Relaxed structures from a DFT study of H2 adsorbed on Ir(111) precovered with 2.9 CH2CHCH2 per nm²

They can include metastable forms and reference structures, such as a clean host or a free molecule. Learned potentials proposed many of the starting structures, and made any amorphous part.

A slab (C9H17Ir96), relaxed in rev-vdW-DF2 with the first 64 atoms held:
122
Lattice="10.9144 0 0 -5.4572 9.4522 0 0 0 27.5" pbc="T T F"
Ir 1.364 0.788 6
Ir 4.093 0.788 6
Ir 6.822 0.788 6
Ir 9.55 0.788 6
Ir 0 3.151 6
Ir 2.729 3.151 6
Ir 5.457 3.151 6
Ir 8.186 3.151 6
Ir -1.364 5.514 6
Ir 1.364 5.514 6
Ir 4.093 5.514 6
Ir 6.822 5.514 6
Ir -2.729 7.877 6
Ir 0 7.877 6
Ir 2.729 7.877 6
Ir 5.457 7.877 6
Ir 0 0 8.228
Ir 2.729 0 8.228
Ir 5.457 0 8.228
Ir 8.186 0 8.228
Ir -1.364 2.363 8.228
Ir 1.364 2.363 8.228
Ir 4.093 2.363 8.228
Ir 6.822 2.363 8.228
Ir -2.729 4.726 8.228
Ir 0 4.726 8.228
Ir 2.729 4.726 8.228
Ir 5.457 4.726 8.228
Ir -4.093 7.089 8.228
Ir -1.364 7.089 8.228
Ir 1.364 7.089 8.228
Ir 4.093 7.089 8.228
Ir 0 1.575 10.456
Ir 2.729 1.575 10.456
Ir 5.457 1.575 10.456
Ir 8.186 1.575 10.456
Ir -1.364 3.938 10.456
Ir 1.364 3.938 10.456
Ir 4.093 3.938 10.456
Ir 6.822 3.938 10.456
Ir -2.729 6.301 10.456
Ir 0 6.301 10.456
Ir 2.729 6.301 10.456
Ir 5.457 6.301 10.456
Ir -4.093 8.665 10.456
Ir -1.364 8.665 10.456
Ir 1.364 8.665 10.456
Ir 4.093 8.665 10.456
Ir 1.364 0.788 12.684
Ir 4.093 0.788 12.684
Ir 6.822 0.788 12.684
Ir 9.55 0.788 12.684
Ir 0 3.151 12.684
Ir 2.729 3.151 12.684
Ir 5.457 3.151 12.684
Ir 8.186 3.151 12.684
Ir -1.364 5.514 12.684
Ir 1.364 5.514 12.684
Ir 4.093 5.514 12.684
Ir 6.822 5.514 12.684
Ir -2.729 7.877 12.684
Ir 0 7.877 12.684
Ir 2.729 7.877 12.684
Ir 5.457 7.877 12.684
Ir 8.19 0.004 14.9
Ir -1.365 2.372 14.919
Ir 1.375 2.361 14.898
Ir 4.093 2.356 14.901
Ir 6.834 2.357 14.902
Ir -2.713 4.721 14.899
Ir -0.011 4.713 14.923
Ir 2.732 4.736 14.902
Ir 5.463 4.729 14.904
Ir -1.359 7.104 14.921
Ir 1.381 7.079 14.918
Ir 4.089 7.074 14.917
Ir 6.82 7.081 14.897
Ir -5.453 9.449 14.873
Ir -2.711 9.449 14.918
Ir -0.005 9.439 14.902
Ir 5.493 1.579 17.046
Ir 4.1 3.903 17.046
Ir -4.12 8.649 17.045
Ir 4.109 8.69 17.043
Ir 0.038 1.545 17.05
Ir 1.381 3.925 17.053
Ir 6.805 3.95 17.053
Ir -2.729 6.3 17.052
Ir 0.008 6.292 17.058
Ir 1.38 8.67 17.057
Ir 2.717 1.575 17.187
Ir 8.205 1.552 17.171
Ir 5.48 6.311 17.184
Ir -1.349 3.944 17.276
Ir 2.723 6.298 17.288
Ir -1.347 8.645 17.281
C 4.054 0.273 19.298
C 2.912 1.202 19.274
C 8.424 1.894 19.264
C 8.652 3.349 19.293
C 3.686 5.811 19.297
C 5.065 6.331 19.273
C -0.986 3.971 19.412
C 2.512 6.61 19.42
C -1.501 8.309 19.416
H 5.037 0.723 19.488
H 7.77 3.974 19.49
H 3.58 4.735 19.492
H 1.979 0.753 19.644
H 9.279 1.313 19.638
H 5.147 7.362 19.647
H -0.127 3.348 19.68
H 2.626 7.666 19.686
H -2.469 7.873 19.684
H 7.491 1.593 19.758
H 3.121 2.156 19.774
H -0.942 4.997 19.787
H 5.784 5.669 19.773
H 1.6 6.139 19.796
H -0.633 7.759 19.789
H 5.462 3.144 20.223
H 5.47 3.141 20.978

A slab (C9H17Ir96), relaxed in rev-vdW-DF2 with the first 64 atoms held:
122
Lattice="10.9144 0 0 -5.4572 9.4522 0 0 0 27.5" pbc="T T F"
Ir 1.364 0.788 6
Ir 4.093 0.788 6
Ir 6.822 0.788 6
Ir 9.55 0.788 6
Ir 0 3.151 6
Ir 2.729 3.151 6
Ir 5.457 3.151 6
Ir 8.186 3.151 6
Ir -1.364 5.514 6
Ir 1.364 5.514 6
Ir 4.093 5.514 6
Ir 6.822 5.514 6
Ir -2.729 7.877 6
Ir 0 7.877 6
Ir 2.729 7.877 6
Ir 5.457 7.877 6
Ir 0 0 8.228
Ir 2.729 0 8.228
Ir 5.457 0 8.228
Ir 8.186 0 8.228
Ir -1.364 2.363 8.228
Ir 1.364 2.363 8.228
Ir 4.093 2.363 8.228
Ir 6.822 2.363 8.228
Ir -2.729 4.726 8.228
Ir 0 4.726 8.228
Ir 2.729 4.726 8.228
Ir 5.457 4.726 8.228
Ir -4.093 7.089 8.228
Ir -1.364 7.089 8.228
Ir 1.364 7.089 8.228
Ir 4.093 7.089 8.228
Ir 0 1.575 10.456
Ir 2.729 1.575 10.456
Ir 5.457 1.575 10.456
Ir 8.186 1.575 10.456
Ir -1.364 3.938 10.456
Ir 1.364 3.938 10.456
Ir 4.093 3.938 10.456
Ir 6.822 3.938 10.456
Ir -2.729 6.301 10.456
Ir 0 6.301 10.456
Ir 2.729 6.301 10.456
Ir 5.457 6.301 10.456
Ir -4.093 8.665 10.456
Ir -1.364 8.665 10.456
Ir 1.364 8.665 10.456
Ir 4.093 8.665 10.456
Ir 1.364 0.788 12.684
Ir 4.093 0.788 12.684
Ir 6.822 0.788 12.684
Ir 9.55 0.788 12.684
Ir 0 3.151 12.684
Ir 2.729 3.151 12.684
Ir 5.457 3.151 12.684
Ir 8.186 3.151 12.684
Ir -1.364 5.514 12.684
Ir 1.364 5.514 12.684
Ir 4.093 5.514 12.684
Ir 6.822 5.514 12.684
Ir -2.729 7.877 12.684
Ir 0 7.877 12.684
Ir 2.729 7.877 12.684
Ir 5.457 7.877 12.684
Ir 8.186 0.004 14.9
Ir 4.093 2.349 14.896
Ir -1.364 2.372 14.918
Ir 1.374 2.36 14.899
Ir 6.833 2.355 14.902
Ir -2.712 4.721 14.899
Ir -0.009 4.712 14.92
Ir 2.737 4.738 14.908
Ir 5.461 4.728 14.906
Ir -1.358 7.102 14.922
Ir 1.385 7.079 14.921
Ir 4.092 7.074 14.908
Ir 6.821 7.079 14.895
Ir -2.712 9.447 14.918
Ir -0.008 9.439 14.902
Ir 5.457 9.445 14.879
Ir 0.037 1.542 17.05
Ir 5.492 1.576 17.046
Ir 1.385 3.92 17.048
Ir 4.11 3.904 17.049
Ir -4.12 8.646 17.045
Ir 4.106 8.689 17.039
Ir 6.805 3.946 17.054
Ir -2.731 6.3 17.053
Ir 0.009 6.297 17.056
Ir 1.376 8.667 17.062
Ir 2.717 1.576 17.188
Ir 8.205 1.553 17.17
Ir 5.476 6.288 17.175
Ir -1.348 3.945 17.276
Ir 2.715 6.299 17.307
Ir -1.35 8.645 17.286
C 4.053 0.267 19.299
C 2.918 1.206 19.275
C 8.439 1.897 19.262
C 8.663 3.353 19.293
C 5.057 6.319 19.267
C 3.65 6.767 19.304
C -0.976 3.977 19.41
C 2.528 5.897 19.427
C -1.514 8.304 19.419
H 5.04 0.708 19.491
H 7.781 3.975 19.491
H 3.486 7.83 19.518
H 1.982 0.766 19.649
H 9.298 1.319 19.631
H -0.114 3.357 19.676
H 2.704 4.843 19.667
H 5.198 5.308 19.669
H 5.744 7.034 19.74
H -2.485 7.874 19.684
H 7.51 1.591 19.761
H 3.137 2.16 19.771
H -0.931 5.003 19.784
H 1.591 6.3 19.818
H -0.651 7.747 19.792
H 5.468 3.047 20.34
H 5.52 3.014 21.091

A slab (C9H17Ir96), relaxed in rev-vdW-DF2 with the first 64 atoms held:
122
Lattice="10.9144 0 0 -5.4572 9.4522 0 0 0 27.5" pbc="T T F"
Ir 1.364 0.788 6
Ir 4.093 0.788 6
Ir 6.822 0.788 6
Ir 9.55 0.788 6
Ir 0 3.151 6
Ir 2.729 3.151 6
Ir 5.457 3.151 6
Ir 8.186 3.151 6
Ir -1.364 5.514 6
Ir 1.364 5.514 6
Ir 4.093 5.514 6
Ir 6.822 5.514 6
Ir -2.729 7.877 6
Ir 0 7.877 6
Ir 2.729 7.877 6
Ir 5.457 7.877 6
Ir 0 0 8.228
Ir 2.729 0 8.228
Ir 5.457 0 8.228
Ir 8.186 0 8.228
Ir -1.364 2.363 8.228
Ir 1.364 2.363 8.228
Ir 4.093 2.363 8.228
Ir 6.822 2.363 8.228
Ir -2.729 4.726 8.228
Ir 0 4.726 8.228
Ir 2.729 4.726 8.228
Ir 5.457 4.726 8.228
Ir -4.093 7.089 8.228
Ir -1.364 7.089 8.228
Ir 1.364 7.089 8.228
Ir 4.093 7.089 8.228
Ir 0 1.575 10.456
Ir 2.729 1.575 10.456
Ir 5.457 1.575 10.456
Ir 8.186 1.575 10.456
Ir -1.364 3.938 10.456
Ir 1.364 3.938 10.456
Ir 4.093 3.938 10.456
Ir 6.822 3.938 10.456
Ir -2.729 6.301 10.456
Ir 0 6.301 10.456
Ir 2.729 6.301 10.456
Ir 5.457 6.301 10.456
Ir -4.093 8.665 10.456
Ir -1.364 8.665 10.456
Ir 1.364 8.665 10.456
Ir 4.093 8.665 10.456
Ir 1.364 0.788 12.684
Ir 4.093 0.788 12.684
Ir 6.822 0.788 12.684
Ir 9.55 0.788 12.684
Ir 0 3.151 12.684
Ir 2.729 3.151 12.684
Ir 5.457 3.151 12.684
Ir 8.186 3.151 12.684
Ir -1.364 5.514 12.684
Ir 1.364 5.514 12.684
Ir 4.093 5.514 12.684
Ir 6.822 5.514 12.684
Ir -2.729 7.877 12.684
Ir 0 7.877 12.684
Ir 2.729 7.877 12.684
Ir 5.457 7.877 12.684
Ir 10.907 0.005 14.903
Ir -1.36 2.372 14.897
Ir 1.369 2.371 14.896
Ir 4.108 2.352 14.896
Ir 6.819 2.351 14.908
Ir -2.715 4.727 14.902
Ir -0.001 4.721 14.917
Ir 2.722 4.72 14.895
Ir 5.461 4.737 14.908
Ir -4.093 7.09 14.894
Ir -1.349 7.099 14.935
Ir 1.357 7.079 14.892
Ir 4.103 7.094 14.915
Ir -2.713 9.441 14.923
Ir -0.001 9.449 14.912
Ir 2.746 9.437 14.93
Ir -2.757 6.302 17.046
Ir 2.728 6.295 17.036
Ir -4.082 8.689 17.044
Ir 0.003 1.599 17.06
Ir 2.715 1.595 17.054
Ir 8.196 1.588 17.059
Ir 4.108 3.936 17.056
Ir 6.817 3.933 17.067
Ir 1.389 8.636 17.051
Ir 5.46 1.588 17.156
Ir -1.408 3.94 17.165
Ir 1.417 3.928 17.18
Ir 0.017 6.261 17.174
Ir 5.46 6.279 17.171
Ir -1.366 8.654 17.289
Ir 4.091 8.687 17.3
C -1.225 4.545 19.204
C 1.254 4.558 19.209
C 0.011 5.386 19.174
C 5.286 1.218 19.254
C 5.286 6.619 19.266
C 5.042 8.07 19.29
C -0.457 9.224 19.285
C -1.761 8.661 19.415
C 3.762 8.684 19.434
H -2.123 5.087 19.535
H 2.145 5.121 19.525
H 0.398 8.564 19.487
H -4.995 8.704 19.471
H 6.245 1.482 19.718
H 4.468 1.834 19.652
H 4.451 6.024 19.662
H 6.235 6.331 19.74
H 2.918 8.046 19.714
H -2.583 9.332 19.68
H 9.169 0.253 19.82
H -1.119 3.611 19.781
H 1.166 3.634 19.801
H 0.009 6.275 19.833
H -1.86 7.643 19.801
H 0.774 1.438 20.3
H 0.737 1.301 21.041
